Relaxed structures from a DFT study of the reaction Si-CH3 + NH3 → Si-NH2 + CH4 of one molecule with one Si-CH3 bond in hydrogenated amorphous silicon carbonitride (SiCN:H) with 39% H (modelled as Si36N22C28H54)

They can include metastable forms, forms that only their symmetry keeps from distorting, and reference structures, such as a clean host or a free molecule. Many lattices were held, and may come from another functional. Learned potentials proposed many of the starting structures, and made any amorphous part.

A cell of the film after the reaction, with the volatile product taken out (27 C, 53 H, 23 N and 36 Si atoms), relaxed in r2SCAN+rVV10:
139
Lattice="11.2074 -0.1609 0 -0.1613 11.5685 -0.4409 -0.002 -0.445 11.0987" pbc="T T T"
C 5.679 8.325 -0.285
C 1.293 7.971 -0.05
Si 3.856 2.114 -0.035
N 3.469 3.797 0.21
N 8.26 6.791 0.164
C 5.754 2.348 0.33
H 0.379 8.483 0.284
N 6.654 10.922 0.251
Si 4.846 6.822 0.407
Si 7.602 5.226 0.526
H 6.369 0.257 0.721
N 5.854 5.403 0.672
H 10.181 10.534 0.674
H 1.929 7.75 0.808
N 9.172 10.511 0.799
Si 2.975 11.01 0.834
H 8.674 7.278 0.956
Si 5.915 9.597 1.004
Si 5.01 3.951 1.055
H 6.03 1.771 1.222
N 3.317 1.173 1.314
H 0.755 11.264 1.414
N 4.391 10.187 1.655
H 0.491 2.176 1.889
N 4.248 7.248 1.94
N 7.175 9.056 2.041
C 1.536 10.733 1.965
H 3.716 8.097 2.093
H 1.237 9.681 2.058
C 8.245 4.634 2.178
H 9.338 4.579 2.22
H 7.858 3.626 2.39
Si 8.674 9.837 2.354
H 0.715 4.709 2.539
H 6.988 8.217 2.586
H 10.567 10.966 2.598
H 4.093 6.559 2.664
H 9.64 8.747 2.677
C 4.384 3.604 2.755
Si 3.606 1.905 2.922
H 3.636 4.38 2.966
H 7.899 5.29 2.987
H 5.874 1.216 3.304
Si 0.585 2.501 3.339
Si 4.589 10.7 3.326
N 0.606 4.222 3.423
H 5.139 3.658 3.54
H 1.408 7.171 3.725
C 4.92 0.939 3.774
H 5.887 7.419 3.842
N 8.604 10.822 3.897
H 9.539 2.12 3.97
C 2.123 1.73 4.09
H 3.947 6.084 4.135
Si 1.884 -0.184 4.16
N 10.423 1.675 4.218
N 3.101 10.496 4.243
Si 10.349 -0.06 4.338
N 5.938 10.06 4.285
H 7.303 1.888 4.662
C 1.455 6.805 4.762
N 0.36 11.128 4.827
H 5.281 4.697 4.913
Si 0.678 5.092 4.912
Si 5.865 8.429 4.926
H 9.548 5.715 4.957
Si 7.25 11.057 5
Si 3.267 6.784 5.231
H 8.32 8.186 5.274
H 0.875 7.517 5.365
Si 5.137 1.259 5.592
C 6.994 1.341 5.563
C 10.175 5.11 5.623
H 9.711 4.123 5.72
Si 2.358 2.524 5.84
C 4.161 8.36 5.766
C 7.459 7.936 5.911
Si 3.535 10.154 5.877
N 1.686 4.139 5.955
H 7.447 4.541 6.006
H 7.408 6.842 6.005
Si 5.022 4.367 6.333
C 4.172 2.635 6.42
H 9.666 1.879 6.544
H 10.168 5.584 6.612
N 4.813 -0.106 6.702
C 6.855 4.137 6.839
C 3.812 5.792 6.825
H 0.323 2.151 6.885
C 7.431 10.639 6.892
Si 0.88 -0.141 6.98
C 1.278 1.663 7.128
Si 7.373 2.33 7.096
C 2.197 10.401 7.153
H 1.751 9.414 7.318
Si 2.202 5.003 7.378
Si 4.331 7.489 7.391
H 10.282 9.701 7.409
C 9.122 1.851 7.495
Si 7.332 8.847 7.537
H 1.232 6.109 7.626
C 10.473 10.763 7.629
H 7.126 4.734 7.718
Si 5.994 -0.185 7.992
N 5.815 8.114 8.007
Si 8.974 0.102 8.206
H 9.664 2.461 8.228
Si 4.597 2.267 8.252
C 6.294 1.585 8.437
H 10.911 10.759 8.643
Si 1.732 2.254 8.82
N 2.186 3.956 8.775
N 3.417 8.097 8.782
H 0.836 8.697 8.789
Si 3.101 11.01 8.755
N 4.8 3.853 8.921
C 4.916 10.574 8.962
H 7.098 6.22 9.129
H 9.27 8.583 9.205
C 3.284 1.306 9.328
H 8.111 4.04 9.339
H 5.721 4.085 9.28
C 8.192 8.799 9.3
Si 4.962 8.764 9.351
H 3.453 6.609 9.698
Si 2.002 8.587 9.697
H 0.616 2.054 9.79
Si 3.459 4.316 9.9
C 8.506 0.422 10.044
Si 7.13 1.842 10.109
Si 7.366 7.299 10.115
H 5.3 -0.375 10.274
C 8.065 3.508 10.299
N 2.517 10.168 10.267
N 3.623 5.894 10.409
H 9.415 0.886 10.471
H 9.121 3.27 10.511
Si 8.135 10.355 10.515
H 0.987 6.569 10.611

A cell of the film after the reaction, with the volatile product taken out (27 C, 53 H, 23 N and 36 Si atoms), relaxed in r2SCAN+rVV10:
139
Lattice="11.2074 -0.1609 0 -0.1613 11.5685 -0.4409 -0.002 -0.445 11.0987" pbc="T T T"
C 5.729 8.421 -0.207
Si 3.912 2.219 0.039
C 1.348 8.074 0.026
N 8.318 6.894 0.231
N 3.522 3.902 0.285
N 6.705 11.028 0.323
C 5.809 2.457 0.403
H 0.433 8.588 0.353
Si 4.881 6.911 0.474
Si 7.661 5.329 0.597
H 10.235 10.657 0.744
H 6.42 0.363 0.792
N 5.914 5.512 0.751
H 1.975 7.854 0.89
N 9.226 10.625 0.869
Si 3.028 11.11 0.908
H 8.761 7.375 1.01
Si 5.062 4.061 1.134
Si 5.968 9.702 1.073
H 6.087 1.881 1.296
N 3.377 1.273 1.388
H 0.808 11.361 1.485
N 4.444 10.276 1.736
H 0.55 2.269 1.96
N 4.138 7.202 1.987
C 1.59 10.833 2.039
N 7.232 9.164 2.109
H 1.295 9.781 2.133
C 8.309 4.736 2.246
H 3.744 8.121 2.172
H 9.403 4.682 2.287
Si 8.731 9.95 2.423
H 7.922 3.729 2.458
H 0.925 4.8 2.625
H 7.078 8.307 2.636
H 9.695 8.86 2.747
H 10.621 11.088 2.666
C 4.444 3.707 2.833
H 4.626 6.875 2.812
Si 3.661 2.011 2.996
H 3.72 4.506 3.043
H 7.965 5.391 3.057
H 5.927 1.318 3.376
Si 0.638 2.608 3.407
Si 4.64 10.804 3.401
N 0.648 4.33 3.483
H 5.209 3.747 3.609
C 4.974 1.041 3.846
H 1.465 7.269 3.798
H 5.944 7.538 3.91
H 9.592 2.237 4.043
N 8.658 10.935 3.966
Si 1.936 -0.079 4.231
C 2.176 1.834 4.161
H 3.999 6.191 4.205
N 10.476 1.791 4.291
N 3.152 10.602 4.318
Si 10.403 0.056 4.41
N 5.993 10.167 4.358
H 7.355 1.994 4.734
C 1.505 6.905 4.837
N 0.411 11.236 4.898
H 5.336 4.8 4.987
Si 0.731 5.191 4.98
H 9.602 5.817 5.04
Si 5.914 8.544 5.006
Si 7.305 11.166 5.072
Si 3.318 6.88 5.3
H 8.368 8.287 5.343
H 0.923 7.614 5.44
C 7.047 1.448 5.635
Si 5.189 1.363 5.665
C 10.227 5.193 5.69
H 9.761 4.204 5.759
C 4.213 8.464 5.836
Si 2.41 2.628 5.912
N 1.74 4.242 6.028
C 7.506 8.038 5.98
Si 3.586 10.258 5.952
H 7.501 4.647 6.084
H 7.452 6.944 6.075
Si 5.074 4.472 6.407
C 4.225 2.739 6.492
H 9.719 1.984 6.615
H 10.221 5.638 6.692
N 4.866 -0.003 6.775
C 6.907 4.242 6.915
C 3.865 5.895 6.9
H 0.377 2.254 6.957
C 7.484 10.742 6.963
Si 0.932 -0.037 7.052
C 1.331 1.765 7.2
Si 7.426 2.435 7.169
C 2.248 10.504 7.227
H 1.802 9.517 7.391
Si 2.254 5.105 7.451
Si 4.383 7.592 7.461
H 10.335 9.804 7.483
C 9.175 1.954 7.567
Si 7.383 8.95 7.609
H 1.283 6.21 7.701
C 10.525 10.866 7.701
H 7.176 4.836 7.796
Si 6.047 -0.081 8.064
N 5.868 8.216 8.08
Si 9.027 0.206 8.277
Si 4.648 2.369 8.325
H 9.717 2.564 8.3
C 6.347 1.688 8.509
H 10.964 10.864 8.715
N 2.235 4.056 8.848
N 3.47 8.205 8.849
Si 3.153 11.113 8.829
Si 1.784 2.355 8.893
H 0.89 8.797 8.863
N 4.851 3.954 8.996
C 4.971 10.677 9.036
H 7.144 6.321 9.203
H 9.321 8.686 9.28
C 3.337 1.409 9.403
H 8.174 4.142 9.409
H 5.772 4.187 9.354
Si 5.014 8.866 9.425
C 8.243 8.902 9.373
H 3.531 6.706 9.73
Si 2.056 8.687 9.771
H 0.667 2.154 9.861
Si 3.508 4.417 9.972
C 8.558 0.527 10.115
Si 7.183 1.948 10.181
Si 7.416 7.4 10.188
H 5.353 -0.27 10.346
N 2.573 10.269 10.341
C 8.121 3.611 10.369
H 9.466 0.99 10.542
N 3.675 6.002 10.457
H 9.175 3.369 10.588
Si 8.187 10.461 10.585
H 1.044 6.669 10.69

A cell of the film after the gas was taken out (28 C, 54 H, 22 N and 36 Si atoms), relaxed in r2SCAN+rVV10:
140
Lattice="11.2074 -0.1609 0 -0.1613 11.5685 -0.4409 -0.002 -0.445 11.0987" pbc="T T T"
C 5.416 8.356 -0.261
C 0.873 7.975 -0.198
Si 3.601 2.152 -0.025
H -0.039 8.517 0.092
N 3.205 3.837 0.22
N 7.999 6.831 0.18
N 6.412 10.967 0.239
C 5.499 2.396 0.34
Si 4.526 6.864 0.401
Si 7.325 5.273 0.539
H 6.139 0.306 0.724
N 5.576 5.467 0.694
H 1.401 7.646 0.692
H 9.939 10.604 0.685
N 8.931 10.561 0.805
Si 2.733 11.036 0.839
H 8.423 7.315 0.968
Si 5.67 9.655 1.001
Si 4.745 4 1.069
H 5.772 1.821 1.234
N 3.068 1.201 1.321
H 0.511 11.268 1.413
H 2.901 8.094 1.748
N 4.164 10.241 1.66
H 0.236 2.207 1.895
C 3.556 7.243 1.927
N 6.93 9.107 2.036
C 1.295 10.744 1.968
H 1.005 9.689 2.059
H 9.063 4.629 2.223
C 7.968 4.671 2.188
H 2.939 6.368 2.16
H 7.596 3.657 2.393
Si 8.434 9.883 2.357
H 0.385 4.744 2.54
H 6.768 8.258 2.574
H 10.323 10.996 2.603
H 9.39 8.783 2.676
C 4.141 3.631 2.77
H 4.165 7.486 2.794
Si 3.361 1.934 2.93
H 3.413 4.414 3.015
H 7.621 5.316 3.006
H 5.63 1.253 3.314
Si 0.341 2.531 3.344
Si 4.349 10.735 3.331
N 0.371 4.252 3.427
H 4.917 3.666 3.536
H 1.17 7.224 3.748
C 4.678 0.973 3.785
H 5.674 7.457 3.853
N 8.361 10.857 3.905
H 9.295 2.151 3.988
C 1.876 1.754 4.092
H 3.756 6.115 4.146
Si 1.64 -0.163 4.162
N 10.181 1.704 4.226
N 2.862 10.53 4.248
Si 10.108 -0.029 4.346
N 5.7 10.094 4.292
H 7.062 1.924 4.673
C 1.228 6.834 4.775
N 0.117 11.15 4.83
H 5.044 4.711 4.922
Si 0.441 5.127 4.914
H 9.311 5.75 4.946
Si 5.627 8.471 4.944
Si 7.008 11.093 5.01
Si 3.046 6.8 5.224
H 8.08 8.219 5.298
H 0.663 7.537 5.401
Si 4.894 1.292 5.601
C 6.752 1.376 5.573
C 9.937 5.154 5.622
H 9.471 4.169 5.734
Si 2.112 2.551 5.843
C 3.926 8.39 5.77
C 7.214 7.968 5.928
Si 3.296 10.186 5.88
N 1.444 4.167 5.955
H 7.204 4.578 6.029
H 7.161 6.875 6.021
Si 4.778 4.395 6.343
C 3.925 2.663 6.43
H 9.419 1.922 6.552
H 9.93 5.643 6.603
N 4.574 -0.075 6.709
C 3.573 5.819 6.837
H 0.075 2.178 6.882
C 6.609 4.17 6.857
C 7.187 10.672 6.903
Si 0.635 -0.113 6.981
C 1.029 1.689 7.126
Si 7.127 2.363 7.108
C 1.956 10.436 7.15
H 1.514 9.448 7.305
Si 1.958 5.03 7.377
Si 4.085 7.519 7.395
H 10.034 9.734 7.422
C 8.877 1.888 7.504
H 0.988 6.136 7.628
Si 7.082 8.88 7.554
C 10.228 10.797 7.634
H 6.874 4.762 7.741
Si 5.748 -0.153 8.002
N 5.565 8.146 8.027
Si 8.731 0.139 8.212
H 9.418 2.497 8.239
Si 4.346 2.294 8.261
C 6.046 1.616 8.448
H 10.669 10.799 8.647
H 0.593 8.797 8.724
Si 1.478 2.277 8.819
N 1.929 3.976 8.769
N 3.159 8.136 8.776
Si 2.851 11.04 8.761
N 4.546 3.876 8.937
C 4.665 10.607 8.972
H 6.838 6.252 9.148
H 9.017 8.602 9.221
C 3.031 1.336 9.338
H 5.466 4.115 9.295
C 7.941 8.831 9.315
H 7.86 4.083 9.353
Si 4.698 8.798 9.364
H 3.177 6.633 9.646
Si 1.724 8.627 9.663
H 0.36 2.078 9.786
Si 3.194 4.34 9.897
C 8.265 0.465 10.049
Si 6.878 1.882 10.119
Si 7.103 7.335 10.132
H 5.047 -0.34 10.284
C 7.801 3.554 10.313
N 2.266 10.188 10.273
N 3.335 5.929 10.371
H 0.548 6.633 10.357
H 9.173 0.931 10.473
H 8.855 3.322 10.543
Si 7.898 10.396 10.516

A cell of the film with the gas or its products, at a minimum along the reaction's path (28 C, 57 H, 23 N and 36 Si atoms), relaxed in r2SCAN+rVV10:
144
Lattice="11.5422 -0.4428 -0.017 -0.4551 11.1188 -0.7802 -0.0184 -0.7588 11.5805" pbc="T T T"
H 0.368 0.916 -0.028
Si 1.469 5.212 0.026
Si 5.428 7.404 -0.048
Si 2.491 2.291 0.082
N 11.292 4.239 0.116
Si 4.722 4.496 0.248
H 2.948 7.884 0.192
H 4.425 0.847 0.291
H 6.022 8.639 0.537
N 5.607 3.047 0.55
H 1.479 6.527 0.727
C 2.786 4.061 0.809
H 3.006 -0.004 0.893
C 3.536 0.957 0.92
Si 11.173 2.661 0.853
H 9.741 2.272 0.961
Si 7.686 5.458 1.099
C 5.767 5.906 1.056
H 10.735 10.43 1.054
H 8.389 7.741 1.446
H 1.399 0.011 1.897
Si 6.236 3.093 2.122
N 7.76 3.983 2.132
H 9.576 6.65 2.091
C 8.495 6.843 2.074
H 4.485 9.181 2.221
H 0.145 10.264 2.428
C 0.5 -0.022 2.506
C 0.43 3.147 2.521
H 3.01 10.229 2.524
Si 2.171 3.822 2.594
H 6.891 9.041 2.589
Si 4.062 1.302 2.669
H 9.416 1.047 2.905
N 5.892 1.572 2.881
Si 5.478 5.773 2.951
H -0.16 3.835 3.136
N 5.152 4.083 3.051
H 10.362 4.97 3.142
H 1.23 5.86 3.183
Si 0.132 1.56 3.439
N 3.112 2.61 3.403
N 6.58 8.46 3.367
N 4.3 6.947 3.545
Si 4.86 8.588 3.518
N 1.994 5.296 3.563
N 3.609 0.03 3.697
Si 7.739 7.237 3.749
N 9.975 1.053 3.761
Si 8.106 4.369 3.861
H 7.229 10.369 3.946
H -0.08 7.552 4.045
C 9.885 4.956 4.13
H 10.305 9.699 4.128
C 6.854 5.73 4.271
Si 4.295 3.341 4.409
Si 6.517 1.588 4.55
Si 3.118 6.179 4.552
H 0.842 1.63 4.734
H 10.375 4.161 4.707
N 4.217 9.568 4.826
Si 10.363 6.594 4.908
N 8.972 7.609 4.879
C 7.866 2.889 4.951
C 10.924 9.815 5.018
C 7.574 0.213 5.205
Si 9.034 1.358 5.156
Si 4.052 0.104 5.342
H -0.176 9.286 5.261
C 4.057 4.846 5.421
H 8.988 8.496 5.36
C 4.967 1.854 5.49
H 0.667 -0.194 5.553
Si 5.765 5.587 5.841
N 2.574 7.299 5.788
H 6.331 7.973 5.962
H 7.208 0.033 6.224
H 0.993 4.376 6.201
H 1.572 9.523 6.243
H 2.911 0.303 6.263
H 11.138 1.586 6.258
Si 3.955 8.585 6.294
C 5.52 7.362 6.39
C 10.153 1.251 6.638
H 7.787 9.637 6.586
C 11.001 6.6 6.676
Si 7.854 3.437 6.768
Si 1.317 6.743 6.896
N 2.339 9.528 6.914
Si 3.257 4.682 7.045
C 1.436 4.926 7.041
H 10.74 7.619 7.01
Si 10.55 -0.458 7.247
Si 5.163 2.629 7.17
N 9.462 3.94 7.281
C 6.267 4.286 7.262
C 8.612 9.851 7.272
H 7.759 2.107 7.454
H 5.696 7.398 7.465
N 3.604 3.134 7.699
H 2.069 8.978 7.75
H 1.24 0.113 7.782
H 8.873 8.924 7.794
H 5.826 9.518 7.79
C 4.735 9.581 7.773
Si 9.964 5.507 7.863
H 7.926 6.746 7.888
H 2.966 -0.632 7.982
Si 10.061 2.439 8.048
H 5.689 1.674 8.184
N 4.026 5.76 8.235
H 0.061 10.208 8.246
H 4.938 -0.467 8.519
C 0.412 0.045 8.497
N 8.66 6.394 8.501
N 1.791 7.301 8.538
N 0.185 2.847 8.664
Si 0.763 4.457 8.718
H 4.376 9.201 8.742
H 8.678 -0.566 8.803
Si 5.49 5.03 8.905
H 1.007 7.656 9.084
H 3.381 0.887 9.353
Si 3.34 3.277 9.399
C 10.875 5.017 9.368
Si 2.908 6.272 9.45
H 6.205 7.299 9.368
Si 0.862 1.496 9.534
C 9.246 2.35 9.724
H 8.153 2.406 9.743
C 2.737 1.628 9.837
C 2.115 4.629 9.893
C 6.318 6.356 9.929
H -0.288 6.321 9.952
N 4.826 3.878 10.09
Si 8.134 6.215 10.148
H 9.552 1.431 10.24
Si 9.971 3.9 10.582
H 3.807 8.184 10.686
H 8.679 7.383 10.9
C 3.657 7.124 10.951
N 8.52 4.768 11.114
H 6.073 1.888 11.334
C 0.601 1.214 11.395

A cell of the film with the gas or its products, at a minimum along the reaction's path (28 C, 57 H, 23 N and 36 Si atoms), relaxed in r2SCAN+rVV10:
144
Lattice="11.5422 -0.4428 -0.017 -0.4551 11.1188 -0.7802 -0.0184 -0.7588 11.5805" pbc="T T T"
C 3.741 7.89 -0.56
H 0.366 0.965 -0.051
Si 5.483 7.377 0.004
Si 2.511 2.297 0.105
Si 1.517 5.24 0.062
N 11.338 4.278 0.16
Si 4.753 4.467 0.273
H 3.007 7.888 0.256
H 4.409 0.802 0.375
N 5.615 3.002 0.582
H 6.109 8.592 0.595
C 2.825 4.06 0.837
H 1.544 6.539 0.791
H 2.956 -0.007 0.949
Si 11.205 2.699 0.885
C 3.51 0.941 0.984
H 9.769 2.321 0.995
H 10.689 10.5 1.028
Si 7.721 5.398 1.12
C 5.815 5.859 1.083
H 8.472 7.662 1.449
H 1.362 -0.036 1.947
H 9.633 6.557 2.112
C 8.557 6.771 2.089
Si 6.239 3.041 2.158
N 7.773 3.922 2.164
H 4.528 9.189 2.168
H -0.007 10.258 2.431
C 0.438 -0.014 2.519
C 0.465 3.158 2.548
Si 2.208 3.816 2.618
H 7.003 9.027 2.567
H 2.933 10.214 2.613
Si 4.037 1.271 2.744
H 9.423 1.311 2.922
N 5.876 1.528 2.936
Si 5.528 5.725 2.967
N 5.173 4.045 3.09
H -0.105 3.85 3.175
H 10.384 4.922 3.166
H 1.287 5.869 3.197
N 6.653 8.435 3.32
Si 4.938 8.567 3.439
Si 0.128 1.578 3.457
N 3.119 2.604 3.459
N 4.37 6.93 3.527
N 2.043 5.295 3.578
Si 7.787 7.198 3.74
N 3.575 0.006 3.795
N 9.968 1.153 3.773
Si 8.124 4.33 3.888
H 7.258 10.351 3.989
H -0.058 7.514 4.114
C 9.906 4.902 4.152
H 10.015 10.055 4.151
C 6.89 5.705 4.286
Si 4.315 3.321 4.46
Si 3.191 6.154 4.541
Si 6.516 1.558 4.603
H 0.846 1.612 4.748
H 10.396 4.107 4.731
N 4.332 9.503 4.795
N 8.991 7.567 4.888
H 10.992 8.858 4.942
C 7.85 2.873 4.997
Si 10.368 6.53 4.959
C 10.722 9.904 4.972
C 7.601 0.196 5.248
Si 9.037 1.378 5.19
Si 4.098 0.032 5.422
H 8.977 8.423 5.422
H 0.533 -0.188 5.534
C 4.116 4.85 5.455
C 4.963 1.817 5.552
H 1.217 9.087 5.64
N 2.73 7.3 5.764
Si 5.836 5.557 5.878
H 6.528 7.921 5.972
Si 4.111 8.361 6.133
H 1.004 4.67 6.241
H 7.25 0.019 6.272
H 11.151 1.591 6.277
C 5.698 7.364 6.424
H 3.038 0.072 6.468
C 10.161 1.29 6.67
C 10.959 6.562 6.715
N 1.198 8.968 6.651
H 7.765 9.667 6.695
Si 7.856 3.409 6.819
Si 1.349 7.043 6.988
H 10.565 7.551 7.01
H 0.36 9.411 7.001
H 1.991 9.49 7.018
Si 3.28 4.768 7.084
C 1.493 5.148 7.103
Si 5.14 2.633 7.217
Si 10.509 -0.408 7.305
N 9.448 3.939 7.319
C 6.286 4.269 7.306
C 8.588 9.91 7.373
H 7.752 2.077 7.503
H 5.829 7.454 7.506
H 5.089 9.939 7.632
N 3.591 3.192 7.72
C 4.106 9.447 7.674
H 3.381 10.263 7.766
H 1.274 0.099 7.913
Si 9.963 5.5 7.896
H 7.91 6.713 7.936
H 8.868 8.996 7.911
Si 10.11 2.481 8.074
H 5.635 1.676 8.247
N 4.095 5.797 8.286
N 8.663 6.392 8.54
H -0.034 10.372 8.451
C 0.385 0.122 8.56
N 0.244 2.94 8.646
H 4.07 8.849 8.587
Si 0.805 4.569 8.732
N 1.854 7.355 8.664
H 8.651 -0.498 8.894
Si 5.527 5.027 8.95
H 1.659 8.258 9.085
H 3.36 0.925 9.319
Si 3.351 3.31 9.425
C 10.887 5.053 9.405
H 6.245 7.287 9.428
Si 0.88 1.597 9.55
Si 2.959 6.309 9.505
C 9.328 2.348 9.759
H 8.234 2.378 9.797
C 2.754 1.657 9.857
C 2.153 4.67 9.931
H -0.286 6.401 9.924
C 6.361 6.339 9.982
N 4.855 3.867 10.12
Si 8.174 6.194 10.191
H 9.663 1.433 10.264
Si 10.025 3.917 10.612
H 3.89 8.196 10.78
H 8.739 7.345 10.953
N 8.545 4.732 11.139
C 0.617 1.264 11.409
H 6.094 1.853 11.369

A cell of the film with the gas or its products, at a minimum along the reaction's path (28 C, 57 H, 23 N and 36 Si atoms), relaxed in r2SCAN+rVV10:
144
Lattice="11.5422 -0.4428 -0.017 -0.4551 11.1188 -0.7802 -0.0184 -0.7588 11.5805" pbc="T T T"
Si 1.358 5.195 -0.082
Si 5.319 7.387 -0.145
Si 2.392 2.271 -0.024
N 11.185 4.217 0.004
H 2.845 7.933 0.082
H 4.307 0.809 0.25
Si 4.607 4.479 0.153
H 6.667 0.083 0.467
N 5.481 3.028 0.469
H 5.916 8.612 0.452
H 1.368 6.511 0.619
Si 11.069 2.63 0.718
C 2.672 4.044 0.707
H 2.869 -0.022 0.825
H 9.636 2.234 0.82
C 3.406 0.936 0.858
H 10.568 10.415 0.888
Si 7.571 5.42 0.995
C 5.654 5.883 0.961
H 8.276 7.703 1.321
H 1.233 -0.027 1.734
Si 6.108 3.068 2.042
H 9.463 6.619 1.976
C 8.382 6.81 1.956
N 7.634 3.961 2.052
H 4.358 9.201 2.075
C 0.335 -0.057 2.345
H -0.034 10.218 2.255
C 0.302 3.11 2.399
Si 2.039 3.798 2.484
H 6.801 9.052 2.468
H 2.749 10.246 2.492
Si 3.915 1.285 2.612
H 9.261 1.032 2.795
N 5.752 1.548 2.808
Si 5.37 5.759 2.858
H 11.243 3.353 2.989
N 5.042 4.072 2.978
H 10.232 4.951 3.044
H 1.08 5.837 3.071
N 6.47 8.452 3.224
Si -0.014 1.515 3.304
N 2.985 2.617 3.323
N 1.855 5.281 3.439
N 4.181 6.944 3.429
Si 4.751 8.585 3.354
N 9.831 1.011 3.643
Si 7.636 7.236 3.626
N 3.434 0.032 3.662
Si 7.984 4.357 3.779
H -0.169 7.516 3.932
H 7.074 10.336 3.912
C 9.762 4.95 4.036
H 10.408 9.619 4.015
C 6.74 5.744 4.19
Si 4.17 3.344 4.328
Si 2.975 6.165 4.41
Si 6.388 1.571 4.475
H 0.711 1.568 4.587
H 10.256 4.161 4.619
N 8.886 7.64 4.724
N 4.112 9.524 4.694
Si 10.258 6.598 4.794
C 7.749 2.865 4.862
C 10.999 9.772 4.918
C 7.442 0.197 5.142
Si 8.922 1.316 5.062
H 8.918 8.54 5.178
H -0.071 9.272 5.219
Si 3.92 0.067 5.297
C 3.937 4.873 5.326
C 4.832 1.842 5.411
H 0.736 -0.226 5.469
N 2.406 7.33 5.622
Si 5.65 5.611 5.765
H 6.192 8.025 5.869
Si 3.783 8.42 6.027
H 11.044 1.585 6.115
H 0.89 4.433 6.086
H 7.093 0.055 6.173
H 2.862 0.151 6.336
C 5.391 7.419 6.32
H 7.75 9.665 6.431
C 10.088 1.198 6.519
C 10.872 6.601 6.572
Si 7.746 3.418 6.676
Si 1.188 6.795 6.817
C 1.329 4.967 6.94
H 10.589 7.612 6.911
Si 3.142 4.694 6.953
Si 10.572 -0.515 7.114
Si 5.042 2.625 7.081
C 8.6 9.808 7.104
N 9.366 3.9 7.17
C 6.156 4.288 7.165
H 3.209 10.361 7.227
H 7.633 2.092 7.368
H 5.524 7.527 7.4
N 3.486 9.401 7.401
N 3.487 3.145 7.6
H 8.819 8.853 7.593
Si 9.859 5.475 7.753
H 7.818 6.724 7.791
Si 9.988 2.394 7.926
H 1.269 -0.462 7.972
H 5.56 1.668 8.099
N 3.918 5.765 8.139
H 2.897 8.984 8.117
N 8.544 6.345 8.395
N 1.687 7.302 8.44
H -0.372 10.237 8.424
C 0.356 -0.106 8.474
N 0.12 2.804 8.528
Si 0.661 4.434 8.605
H 8.713 -0.621 8.669
Si 5.379 5.028 8.813
H 1.032 7.889 8.951
H 3.33 0.879 9.249
Si 3.236 3.27 9.304
C 10.766 4.984 9.257
H 6.113 7.291 9.281
Si 0.816 1.442 9.388
Si 2.788 6.271 9.352
H 8.079 2.348 9.617
C 9.173 2.307 9.602
H 5.723 9.95 9.609
C 2.675 1.607 9.735
C 2.007 4.618 9.788
H 11.166 5.848 9.804
C 6.216 6.343 9.837
N 4.72 3.873 9.995
Si 8.031 6.172 10.046
H 9.488 1.394 10.123
H 7.344 9.548 10.237
Si 9.866 3.868 10.467
H 3.741 8.174 10.543
H 7.389 0.115 10.623
C 3.555 7.127 10.842
H 8.603 7.328 10.798
C 7 -0.825 11.023
N 8.403 4.717 11.005
C 0.51 1.197 11.258
H 5.924 1.826 11.263
H 0.264 0.141 11.423
